Relaxed crystal structures

Cu2CdSiSe4 (Pc), relaxed in r2SCAN+rVV10:
{"group": "Pn", "cell": {"a": 7.853, "b": 6.886, "c": 6.564, "beta": 90.18}, "sites": [["Cu", "2a", 0.25, 0.1777, 0], ["Cu", "2a", -0.0033, 0.653, 0.0104], ["Cd", "2a", 0.7407, 0.1742, -0.0006], ["Si", "2a", -0.0049, 0.3281, 0.509], ["Se", "2a", 0.0129, 0.3354, 0.1601], ["Se", "2a", 0.9784, 0.6345, 0.6438], ["Se", "2a", 0.2398, 0.1879, 0.6364], ["Se", "2a", 0.7518, 0.1597, 0.5983]]}
